Relaxed structures from a DFT study of SiF4 adsorbed on Si-terminated TaSi2(10-12)

They can include metastable forms and reference structures, such as a clean host or a free molecule. Learned potentials proposed many of the starting structures, and made any amorphous part.

A slab (F4Si61Ta27), relaxed in rev-vdW-DF2 with the first 45 atoms held:
92
Lattice="14.3049 0 0 -4.6427 10.6756 0 0 0 25" pbc="T T F"
Si 10.787 1.638 6
Si 6.519 2.264 6.038
Si -0.298 5.197 6
Si 9.74 5.822 6.038
Si 2.923 8.755 6
Si -1.344 9.381 6.038
Si 13.721 0.529 6.488
Si 2.636 4.087 6.488
Si 5.857 7.646 6.488
Ta 8.317 0.564 6.88
Si 4.068 1.101 6.86
Ta 11.538 4.123 6.88
Si 7.289 4.66 6.86
Ta 0.454 7.681 6.88
Si 10.509 8.218 6.86
Ta 0.257 3.004 7.31
Ta 3.478 6.563 7.31
Ta 6.698 10.121 7.31
Ta 1.67 0.107 7.74
Ta 4.891 3.665 7.74
Ta 8.112 7.224 7.74
Si 9.069 3.049 7.759
Si -2.015 6.607 7.759
Si 1.205 10.166 7.759
Si 12.182 1.921 8.132
Si 1.098 5.48 8.132
Si 4.319 9.038 8.132
Si 6.761 2.045 8.581
Si 2.493 2.671 8.62
Si 9.981 5.604 8.581
Si 5.714 6.229 8.62
Si -1.103 9.162 8.581
Si 8.935 9.788 8.62
Si 9.695 0.936 9.069
Si -1.389 4.494 9.069
Si 1.831 8.053 9.069
Si 0.042 1.508 9.442
Si 3.263 5.067 9.442
Si 6.483 8.625 9.442
Ta 4.291 0.971 9.461
Ta 7.512 4.53 9.461
Ta 10.733 8.088 9.461
Ta 10.536 3.411 9.891
Ta -0.548 6.97 9.891
Ta 2.672 10.528 9.891
Ta 11.949 0.514 10.301
Si 5.047 3.442 10.312
Ta 0.865 4.073 10.301
Si 8.267 7 10.313
Ta 4.086 7.631 10.302
Si -2.817 10.559 10.312
Si 8.178 2.326 10.697
Si 11.399 5.884 10.697
Si 0.315 9.443 10.697
Si 12.777 3.083 11.174
Si 1.693 6.642 11.175
Si 4.914 10.202 11.174
Si 2.702 2.459 11.259
Si 5.923 6.018 11.259
Si 9.143 9.576 11.258
Si 5.649 1.36 11.714
Si 8.869 4.918 11.714
Si -2.213 8.476 11.712
Ta 0.288 1.411 12.022
Ta 3.508 4.969 12.023
Ta 6.729 8.527 12.022
Si 10.402 1.926 12.213
Si -0.682 5.485 12.21
Si 2.54 9.043 12.208
Ta 3.324 0.23 12.387
Ta 6.545 3.789 12.387
Ta 9.765 7.348 12.387
Ta 7.913 0.914 12.839
Ta 11.134 4.474 12.841
Ta 0.05 8.031 12.84
Si 12.211 0.267 12.936
Si 1.126 3.823 12.942
Si 4.35 7.376 12.945
Si 4.156 2.667 13.238
Si 7.377 6.227 13.24
Si -3.704 9.784 13.236
Si 12.767 2.647 13.576
Si 8.866 3.315 13.622
Si 1.677 6.2 13.576
Si -2.219 6.875 13.621
Si 4.883 9.748 13.573
Si 1.003 10.431 13.62
F 6.84 8.785 16.307
F 8.99 10.203 16.373
F 11.337 0.668 16.533
Si 7.522 10.063 16.925
F 7.563 9.925 18.491

A slab (F4Si61Ta27), relaxed in rev-vdW-DF2 with the first 45 atoms held:
92
Lattice="14.3049 0 0 -4.6427 10.6756 0 0 0 25" pbc="T T F"
Si 10.787 1.638 6
Si 6.519 2.264 6.038
Si -0.298 5.197 6
Si 9.74 5.822 6.038
Si 2.923 8.755 6
Si -1.344 9.381 6.038
Si 13.721 0.529 6.488
Si 2.636 4.087 6.488
Si 5.857 7.646 6.488
Ta 8.317 0.564 6.88
Si 4.068 1.101 6.86
Ta 11.538 4.123 6.88
Si 7.289 4.66 6.86
Ta 0.454 7.681 6.88
Si 10.509 8.218 6.86
Ta 0.257 3.004 7.31
Ta 3.478 6.563 7.31
Ta 6.698 10.121 7.31
Ta 1.67 0.107 7.74
Ta 4.891 3.665 7.74
Ta 8.112 7.224 7.74
Si 9.069 3.049 7.759
Si -2.015 6.607 7.759
Si 1.205 10.166 7.759
Si 12.182 1.921 8.132
Si 1.098 5.48 8.132
Si 4.319 9.038 8.132
Si 6.761 2.045 8.581
Si 2.493 2.671 8.62
Si 9.981 5.604 8.581
Si 5.714 6.229 8.62
Si -1.103 9.162 8.581
Si 8.935 9.788 8.62
Si 9.695 0.936 9.069
Si -1.389 4.494 9.069
Si 1.831 8.053 9.069
Si 0.042 1.508 9.442
Si 3.263 5.067 9.442
Si 6.483 8.625 9.442
Ta 4.291 0.971 9.461
Ta 7.512 4.53 9.461
Ta 10.733 8.088 9.461
Ta 10.536 3.411 9.891
Ta -0.548 6.97 9.891
Ta 2.672 10.528 9.891
Ta 11.949 0.514 10.301
Si 5.046 3.442 10.312
Ta 0.865 4.073 10.302
Si 8.268 7 10.312
Ta 4.085 7.632 10.302
Si -2.817 10.559 10.312
Si 8.179 2.326 10.697
Si 11.399 5.884 10.698
Si 0.315 9.443 10.697
Si 12.777 3.084 11.176
Si 1.693 6.642 11.175
Si 4.914 10.201 11.174
Si 2.701 2.459 11.26
Si 5.922 6.017 11.257
Si 9.143 9.576 11.258
Si 5.649 1.36 11.713
Si 8.87 4.918 11.714
Si -2.214 8.476 11.713
Ta 0.287 1.41 12.023
Ta 3.509 4.969 12.023
Ta 6.73 8.528 12.021
Si 10.402 1.926 12.21
Si -0.682 5.485 12.21
Si 2.54 9.043 12.21
Ta 3.324 0.23 12.387
Ta 6.545 3.789 12.387
Ta 9.765 7.348 12.387
Ta 7.913 0.914 12.84
Ta 11.134 4.473 12.841
Ta 0.05 8.031 12.84
Si 12.209 0.264 12.94
Si 1.125 3.823 12.943
Si 4.35 7.381 12.945
Si 4.156 2.668 13.238
Si 7.373 6.225 13.235
Si -3.705 9.786 13.236
Si 12.76 2.639 13.578
Si 8.866 3.314 13.621
Si 1.678 6.201 13.576
Si -2.219 6.873 13.621
Si 4.896 9.758 13.576
Si 1.003 10.431 13.62
F 8.549 10.105 16.235
F 9.111 7.59 16.346
F 6.656 8.365 16.251
Si 8.095 8.704 16.796
F 8.051 8.767 18.367

A slab (F4Si61Ta27), relaxed in rev-vdW-DF2 with the first 45 atoms held:
92
Lattice="14.3049 0 0 -4.6427 10.6756 0 0 0 25" pbc="T T F"
Si 10.787 1.638 6
Si 6.519 2.264 6.038
Si -0.298 5.197 6
Si 9.74 5.822 6.038
Si 2.923 8.755 6
Si -1.344 9.381 6.038
Si 13.721 0.529 6.488
Si 2.636 4.087 6.488
Si 5.857 7.646 6.488
Ta 8.317 0.564 6.88
Si 4.068 1.101 6.86
Ta 11.538 4.123 6.88
Si 7.289 4.66 6.86
Ta 0.454 7.681 6.88
Si 10.509 8.218 6.86
Ta 0.257 3.004 7.31
Ta 3.478 6.563 7.31
Ta 6.698 10.121 7.31
Ta 1.67 0.107 7.74
Ta 4.891 3.665 7.74
Ta 8.112 7.224 7.74
Si 9.069 3.049 7.759
Si -2.015 6.607 7.759
Si 1.205 10.166 7.759
Si 12.182 1.921 8.132
Si 1.098 5.48 8.132
Si 4.319 9.038 8.132
Si 6.761 2.045 8.581
Si 2.493 2.671 8.62
Si 9.981 5.604 8.581
Si 5.714 6.229 8.62
Si -1.103 9.162 8.581
Si 8.935 9.788 8.62
Si 9.695 0.936 9.069
Si -1.389 4.494 9.069
Si 1.831 8.053 9.069
Si 0.042 1.508 9.442
Si 3.263 5.067 9.442
Si 6.483 8.625 9.442
Ta 4.291 0.971 9.461
Ta 7.512 4.53 9.461
Ta 10.733 8.088 9.461
Ta 10.536 3.411 9.891
Ta -0.548 6.97 9.891
Ta 2.672 10.528 9.891
Ta 11.949 0.514 10.301
Si 5.046 3.442 10.313
Ta 0.865 4.073 10.302
Si 8.267 7 10.312
Ta 4.085 7.631 10.301
Si -2.817 10.559 10.312
Si 8.178 2.326 10.698
Si 11.399 5.885 10.697
Si 0.315 9.443 10.697
Si 12.777 3.084 11.174
Si 1.693 6.643 11.174
Si 4.913 10.201 11.175
Si 2.702 2.459 11.258
Si 5.922 6.018 11.259
Si 9.143 9.576 11.259
Si 5.649 1.36 11.714
Si 8.871 4.918 11.712
Si -2.215 8.477 11.713
Ta 0.288 1.41 12.023
Ta 3.508 4.969 12.023
Ta 6.73 8.528 12.021
Si 10.403 1.926 12.21
Si -0.681 5.484 12.209
Si 2.539 9.043 12.212
Ta 3.324 0.231 12.387
Ta 6.545 3.789 12.387
Ta 9.766 7.347 12.387
Ta 7.913 0.915 12.841
Ta 11.134 4.473 12.84
Ta 0.049 8.032 12.839
Si 12.209 0.264 12.943
Si 1.127 3.819 12.944
Si 4.348 7.385 12.938
Si 4.155 2.668 13.239
Si 7.381 6.227 13.236
Si -3.707 9.784 13.238
Si 12.761 2.642 13.576
Si 8.865 3.316 13.621
Si 1.669 6.196 13.575
Si -2.218 6.873 13.62
Si 4.903 9.762 13.578
Si 1.003 10.432 13.621
F 4.733 4.88 16.234
F 5.862 7.195 16.334
F 3.32 6.99 16.64
Si 4.707 6.297 16.918
F 4.91 6.134 18.469

A slab (F4Si61Ta27), relaxed in rev-vdW-DF2 with the first 45 atoms held:
92
Lattice="14.3049 0 0 -4.6427 10.6756 0 0 0 25" pbc="T T F"
Si 10.787 1.638 6
Si 6.519 2.264 6.038
Si -0.298 5.197 6
Si 9.74 5.822 6.038
Si 2.923 8.755 6
Si -1.344 9.381 6.038
Si 13.721 0.529 6.488
Si 2.636 4.087 6.488
Si 5.857 7.646 6.488
Ta 8.317 0.564 6.88
Si 4.068 1.101 6.86
Ta 11.538 4.123 6.88
Si 7.289 4.66 6.86
Ta 0.454 7.681 6.88
Si 10.509 8.218 6.86
Ta 0.257 3.004 7.31
Ta 3.478 6.563 7.31
Ta 6.698 10.121 7.31
Ta 1.67 0.107 7.74
Ta 4.891 3.665 7.74
Ta 8.112 7.224 7.74
Si 9.069 3.049 7.759
Si -2.015 6.607 7.759
Si 1.205 10.166 7.759
Si 12.182 1.921 8.132
Si 1.098 5.48 8.132
Si 4.319 9.038 8.132
Si 6.761 2.045 8.581
Si 2.493 2.671 8.62
Si 9.981 5.604 8.581
Si 5.714 6.229 8.62
Si -1.103 9.162 8.581
Si 8.935 9.788 8.62
Si 9.695 0.936 9.069
Si -1.389 4.494 9.069
Si 1.831 8.053 9.069
Si 0.042 1.508 9.442
Si 3.263 5.067 9.442
Si 6.483 8.625 9.442
Ta 4.291 0.971 9.461
Ta 7.512 4.53 9.461
Ta 10.733 8.088 9.461
Ta 10.536 3.411 9.891
Ta -0.548 6.97 9.891
Ta 2.672 10.528 9.891
Ta 11.949 0.515 10.302
Si 5.046 3.442 10.312
Ta 0.865 4.073 10.301
Si 8.267 7 10.312
Ta 4.085 7.631 10.302
Si -2.817 10.559 10.312
Si 8.179 2.326 10.697
Si 11.399 5.884 10.697
Si 0.315 9.443 10.698
Si 12.777 3.084 11.174
Si 1.693 6.642 11.176
Si 4.914 10.201 11.174
Si 2.701 2.459 11.258
Si 5.922 6.018 11.26
Si 9.142 9.576 11.257
Si 5.649 1.359 11.713
Si 8.87 4.918 11.713
Si -2.214 8.477 11.714
Ta 0.288 1.411 12.021
Ta 3.508 4.969 12.023
Ta 6.729 8.528 12.023
Si 10.403 1.925 12.21
Si -0.682 5.485 12.21
Si 2.539 9.043 12.21
Ta 3.324 0.231 12.387
Ta 6.545 3.789 12.387
Ta 9.766 7.347 12.387
Ta 7.913 0.914 12.84
Ta 11.134 4.473 12.84
Ta 0.05 8.031 12.841
Si 12.213 0.264 12.945
Si 1.125 3.823 12.94
Si 4.346 7.381 12.943
Si 4.159 2.669 13.236
Si 7.377 6.226 13.238
Si -3.711 9.784 13.235
Si 12.76 2.641 13.576
Si 8.867 3.314 13.62
Si 1.676 6.198 13.578
Si -2.218 6.873 13.621
Si 4.899 9.76 13.576
Si 1.002 10.431 13.621
F 2.098 2.974 16.234
F 0.198 1.242 16.259
F 2.651 0.457 16.354
Si 1.64 1.577 16.8
F 1.597 1.646 18.371

A slab (F4Si61Ta27), relaxed in rev-vdW-DF2 with the first 45 atoms held:
92
Lattice="14.3049 0 0 -4.6427 10.6756 0 0 0 25" pbc="T T F"
Si 10.787 1.638 6
Si 6.519 2.264 6.038
Si -0.298 5.197 6
Si 9.74 5.822 6.038
Si 2.923 8.755 6
Si -1.344 9.381 6.038
Si 13.721 0.529 6.488
Si 2.636 4.087 6.488
Si 5.857 7.646 6.488
Ta 8.317 0.564 6.88
Si 4.068 1.101 6.86
Ta 11.538 4.123 6.88
Si 7.289 4.66 6.86
Ta 0.454 7.681 6.88
Si 10.509 8.218 6.86
Ta 0.257 3.004 7.31
Ta 3.478 6.563 7.31
Ta 6.698 10.121 7.31
Ta 1.67 0.107 7.74
Ta 4.891 3.665 7.74
Ta 8.112 7.224 7.74
Si 9.069 3.049 7.759
Si -2.015 6.607 7.759
Si 1.205 10.166 7.759
Si 12.182 1.921 8.132
Si 1.098 5.48 8.132
Si 4.319 9.038 8.132
Si 6.761 2.045 8.581
Si 2.493 2.671 8.62
Si 9.981 5.604 8.581
Si 5.714 6.229 8.62
Si -1.103 9.162 8.581
Si 8.935 9.788 8.62
Si 9.695 0.936 9.069
Si -1.389 4.494 9.069
Si 1.831 8.053 9.069
Si 0.042 1.508 9.442
Si 3.263 5.067 9.442
Si 6.483 8.625 9.442
Ta 4.291 0.971 9.461
Ta 7.512 4.53 9.461
Ta 10.733 8.088 9.461
Ta 10.536 3.411 9.891
Ta -0.548 6.97 9.891
Ta 2.672 10.528 9.891
Ta 11.949 0.514 10.302
Si 5.047 3.442 10.312
Ta 0.865 4.073 10.302
Si 8.267 7 10.312
Ta 4.085 7.631 10.301
Si -2.817 10.559 10.312
Si 8.178 2.326 10.698
Si 11.4 5.884 10.697
Si 0.315 9.443 10.697
Si 12.777 3.084 11.175
Si 1.693 6.642 11.174
Si 4.913 10.201 11.176
Si 2.701 2.459 11.257
Si 5.922 6.018 11.258
Si 9.143 9.576 11.259
Si 5.649 1.36 11.714
Si 8.87 4.918 11.713
Si -2.214 8.477 11.713
Ta 0.288 1.411 12.023
Ta 3.509 4.969 12.022
Ta 6.729 8.528 12.022
Si 10.402 1.926 12.21
Si -0.681 5.484 12.21
Si 2.539 9.044 12.21
Ta 3.324 0.23 12.387
Ta 6.545 3.79 12.387
Ta 9.766 7.347 12.387
Ta 7.913 0.914 12.841
Ta 11.134 4.473 12.84
Ta 0.05 8.031 12.84
Si 12.209 0.264 12.943
Si 1.129 3.822 12.945
Si 4.345 7.382 12.94
Si 4.153 2.667 13.236
Si 7.38 6.228 13.235
Si -3.707 9.785 13.238
Si 12.762 2.643 13.576
Si 8.866 3.315 13.621
Si 1.676 6.2 13.576
Si -2.217 6.872 13.62
Si 4.898 9.757 13.578
Si 1.003 10.431 13.621
F 5.38 6.644 16.242
F 3.472 4.921 16.256
F 5.92 4.125 16.36
Si 4.913 5.249 16.804
F 4.865 5.316 18.375
